Relaxed structures from a DFT study of the reaction GeH4(g) + Cl* → H* + GeH3Cl(g) (exchange with a surface group; the two bonds swap partners) at a surface Ge atom next to Si on Cl-covered Si(001)-2×1

They can include metastable forms and reference structures, such as a clean host or a free molecule. Learned potentials proposed many of the starting structures, and made any amorphous part.

A slab (Cl16Ge2H36Si111), relaxed in r2SCAN+rVV10 with the first 64 atoms held:
165
Lattice="15.3748 0 0 0 15.3748 0 0 0 27.5" pbc="T T F"
H 1.922 0.789 6
H 5.766 0.789 6
H 9.609 0.789 6
H 13.453 0.789 6
H 1.922 3.055 6
H 5.766 3.055 6
H 9.609 3.055 6
H 13.453 3.055 6
H 1.922 4.633 6
H 5.766 4.633 6
H 9.609 4.633 6
H 13.453 4.633 6
H 1.922 6.899 6
H 5.766 6.899 6
H 9.609 6.899 6
H 13.453 6.899 6
H 1.922 8.476 6
H 5.766 8.476 6
H 9.609 8.476 6
H 13.453 8.476 6
H 1.922 10.742 6
H 5.766 10.742 6
H 9.609 10.742 6
H 13.453 10.742 6
H 1.922 12.32 6
H 5.766 12.32 6
H 9.609 12.32 6
H 13.453 12.32 6
H 1.922 14.586 6
H 5.766 14.586 6
H 9.609 14.586 6
H 13.453 14.586 6
Si 1.922 1.922 6.968
Si 5.766 1.922 6.968
Si 9.609 1.922 6.968
Si 13.453 1.922 6.968
Si 1.922 5.766 6.968
Si 5.766 5.766 6.968
Si 9.609 5.766 6.968
Si 13.453 5.766 6.968
Si 1.922 9.609 6.968
Si 5.766 9.609 6.968
Si 9.609 9.609 6.968
Si 13.453 9.609 6.968
Si 1.922 13.453 6.968
Si 5.766 13.453 6.968
Si 9.609 13.453 6.968
Si 13.453 13.453 6.968
Si 0 1.922 8.327
Si 3.844 1.922 8.327
Si 7.687 1.922 8.327
Si 11.531 1.922 8.327
Si 0 5.766 8.327
Si 3.844 5.766 8.327
Si 7.687 5.766 8.327
Si 11.531 5.766 8.327
Si 0 9.609 8.327
Si 3.844 9.609 8.327
Si 7.687 9.609 8.327
Si 11.531 9.609 8.327
Si 0 13.453 8.327
Si 3.844 13.453 8.327
Si 7.687 13.453 8.327
Si 11.531 13.453 8.327
Si 3.874 0 9.684
Si 7.657 0 9.684
Si 11.562 0 9.684
Si 15.345 0 9.684
Si 3.873 3.843 9.683
Si 7.658 3.844 9.684
Si 11.563 3.843 9.683
Si 15.345 3.843 9.683
Si 3.875 7.687 9.685
Si 7.657 7.687 9.685
Si 11.559 7.687 9.687
Si 15.343 7.687 9.684
Si 3.873 11.532 9.683
Si 7.657 11.531 9.685
Si 11.563 11.531 9.683
Si 15.345 11.532 9.683
Si 1.922 0 10.964
Si 9.61 0 10.963
Si 1.922 3.843 10.964
Si 9.612 3.843 10.963
Si 1.921 7.687 10.965
Si 9.606 7.688 10.97
Si 1.922 11.531 10.964
Si 9.611 11.532 10.964
Si 5.765 0 11.119
Si 13.453 0 11.119
Si 5.764 3.841 11.116
Si 13.454 3.842 11.117
Si 5.767 7.688 11.122
Si 13.452 7.687 11.12
Si 5.764 11.533 11.117
Si 13.454 11.533 11.117
Si 1.922 1.922 12.287
Si 9.611 1.921 12.286
Si 1.921 5.765 12.287
Si 9.607 5.762 12.29
Si 1.921 9.61 12.287
Si 9.607 9.613 12.291
Si 1.922 13.453 12.287
Si 9.609 13.454 12.286
Si 5.764 1.921 12.516
Si 13.454 1.921 12.516
Si 5.759 5.761 12.514
Si 13.454 5.762 12.514
Si 5.76 9.614 12.515
Si 13.455 9.612 12.513
Si 5.765 13.453 12.517
Si 13.454 13.453 12.515
Si 0.093 1.922 13.768
Si 3.75 1.922 13.769
Si 7.781 1.916 13.764
Si 11.439 1.921 13.768
Si 7.771 5.728 13.761
Si 0.092 5.765 13.768
Si 3.748 5.765 13.769
Si 11.442 5.758 13.767
Si 0.092 9.61 13.768
Si 3.748 9.61 13.769
Si 7.772 9.646 13.764
Si 11.443 9.614 13.767
Si 0.093 13.452 13.768
Si 3.75 13.453 13.769
Si 7.781 13.458 13.767
Si 11.439 13.455 13.765
Si 0.712 0 14.981
Si 3.131 0 14.982
Si 8.4 0.001 14.979
Si 10.819 -0.001 14.981
Si 0.711 3.843 14.982
Si 3.131 3.843 14.983
Si 8.399 3.826 14.987
Si 10.818 3.839 14.985
Si 0.712 7.687 14.981
Si 3.131 7.687 14.983
Ge 8.415 7.686 14.985
Si 10.874 7.686 14.989
Si 0.711 11.531 14.984
Si 3.13 11.532 14.983
Si 8.403 11.548 14.991
Si 10.822 11.535 14.981
Cl 0.007 -0.001 16.915
Cl 3.832 0 16.917
Cl 7.69 0.004 16.911
Cl 0.006 3.843 16.916
Cl 3.834 3.844 16.917
Cl 7.694 3.832 16.919
Cl 11.524 3.843 16.918
Cl 0.013 7.689 16.917
Cl 3.832 7.688 16.915
Cl 11.59 7.69 16.913
Cl 0.005 11.528 16.917
Cl 3.838 11.531 16.916
Cl 7.71 11.542 16.927
Cl 11.539 11.54 16.912
Cl 11.522 15.373 16.916
Cl 7.674 7.681 17.019
H 9.509 9.497 18.984
H 11.87 9.438 19.759
Ge 10.465 9.919 20.087
H 10.469 11.436 20.205
H 10.027 9.31 21.41

A slab (Cl15GeH33Si111), relaxed in r2SCAN+rVV10 with the first 64 atoms held:
160
Lattice="15.3748 0 0 0 15.3748 0 0 0 27.5" pbc="T T F"
H 1.922 0.789 6
H 5.766 0.789 6
H 9.609 0.789 6
H 13.453 0.789 6
H 1.922 3.055 6
H 5.766 3.055 6
H 9.609 3.055 6
H 13.453 3.055 6
H 1.922 4.633 6
H 5.766 4.633 6
H 9.609 4.633 6
H 13.453 4.633 6
H 1.922 6.899 6
H 5.766 6.899 6
H 9.609 6.899 6
H 13.453 6.899 6
H 1.922 8.476 6
H 5.766 8.476 6
H 9.609 8.476 6
H 13.453 8.476 6
H 1.922 10.742 6
H 5.766 10.742 6
H 9.609 10.742 6
H 13.453 10.742 6
H 1.922 12.32 6
H 5.766 12.32 6
H 9.609 12.32 6
H 13.453 12.32 6
H 1.922 14.586 6
H 5.766 14.586 6
H 9.609 14.586 6
H 13.453 14.586 6
Si 1.922 1.922 6.968
Si 5.766 1.922 6.968
Si 9.609 1.922 6.968
Si 13.453 1.922 6.968
Si 1.922 5.766 6.968
Si 5.766 5.766 6.968
Si 9.609 5.766 6.968
Si 13.453 5.766 6.968
Si 1.922 9.609 6.968
Si 5.766 9.609 6.968
Si 9.609 9.609 6.968
Si 13.453 9.609 6.968
Si 1.922 13.453 6.968
Si 5.766 13.453 6.968
Si 9.609 13.453 6.968
Si 13.453 13.453 6.968
Si 0 1.922 8.327
Si 3.844 1.922 8.327
Si 7.687 1.922 8.327
Si 11.531 1.922 8.327
Si 0 5.766 8.327
Si 3.844 5.766 8.327
Si 7.687 5.766 8.327
Si 11.531 5.766 8.327
Si 0 9.609 8.327
Si 3.844 9.609 8.327
Si 7.687 9.609 8.327
Si 11.531 9.609 8.327
Si 0 13.453 8.327
Si 3.844 13.453 8.327
Si 7.687 13.453 8.327
Si 11.531 13.453 8.327
Si 3.874 0 9.684
Si 7.656 0 9.684
Si 11.56 0 9.685
Si 15.343 0 9.684
Si 3.875 3.843 9.684
Si 7.659 3.843 9.684
Si 11.563 3.843 9.684
Si 15.344 3.844 9.684
Si 3.875 7.687 9.684
Si 7.657 7.687 9.684
Si 11.561 7.687 9.685
Si 15.343 7.687 9.684
Si 3.875 11.531 9.684
Si 7.658 11.532 9.684
Si 11.563 11.532 9.684
Si 15.343 11.531 9.684
Si 1.921 0 10.964
Si 9.607 0 10.967
Si 1.922 3.844 10.964
Si 9.611 3.843 10.963
Si 1.921 7.687 10.963
Si 9.609 7.687 10.965
Si 1.921 11.532 10.963
Si 9.611 11.532 10.963
Si 5.765 0 11.119
Si 13.452 0 11.119
Si 5.768 3.842 11.118
Si 13.453 3.845 11.12
Si 5.767 7.687 11.119
Si 13.452 7.687 11.121
Si 5.767 11.532 11.118
Si 13.453 11.53 11.121
Si 1.922 1.922 12.286
Si 9.606 1.923 12.289
Si 1.92 5.765 12.285
Si 9.607 5.763 12.284
Si 1.919 9.609 12.284
Si 9.607 9.612 12.284
Si 1.921 13.453 12.286
Si 9.607 13.452 12.29
Si 5.765 1.921 12.517
Si 13.452 1.922 12.515
Si 5.769 5.764 12.514
Si 13.451 5.767 12.52
Si 5.77 9.611 12.514
Si 13.452 9.608 12.52
Si 5.765 13.453 12.517
Si 13.452 13.453 12.516
Si 0.092 1.921 13.766
Si 3.75 1.922 13.768
Si 7.777 1.918 13.773
Si 11.437 1.923 13.767
Si 0.094 5.768 13.772
Si 3.753 5.763 13.76
Si 7.783 5.757 13.763
Si 11.433 5.766 13.769
Si 0.094 9.607 13.771
Si 3.752 9.613 13.758
Si 7.784 9.617 13.763
Si 11.433 9.61 13.769
Si 0.092 13.453 13.767
Si 3.75 13.453 13.767
Si 7.777 13.455 13.774
Si 11.437 13.454 13.768
Si 0.711 0 14.98
Si 3.13 0 14.98
Si 8.401 -0.001 14.984
Si 10.82 0.001 14.981
Si 0.711 3.842 14.98
Si 3.131 3.845 14.979
Si 8.396 3.842 14.976
Si 10.816 3.842 14.981
Si 0.725 7.687 14.987
Si 3.147 7.689 14.969
Ge 8.385 7.687 15.044
Si 10.833 7.688 14.995
Si 0.713 11.531 14.981
Si 3.132 11.53 14.978
Si 8.396 11.53 14.977
Si 10.816 11.533 14.981
H 7.852 7.686 16.477
Cl 0.008 0 16.915
Cl 3.834 -0.001 16.915
Cl 11.525 0.003 16.915
Cl 0.01 3.839 16.916
Cl 3.831 3.849 16.916
Cl 11.517 3.844 16.917
Cl 7.695 3.893 16.915
Cl 0.046 7.687 16.93
Cl 3.897 7.692 16.89
Cl 11.609 7.689 16.905
Cl 0.013 11.533 16.917
Cl 3.838 11.524 16.912
Cl 7.696 11.473 16.916
Cl 11.517 11.532 16.918
Cl 7.7 15.373 16.921
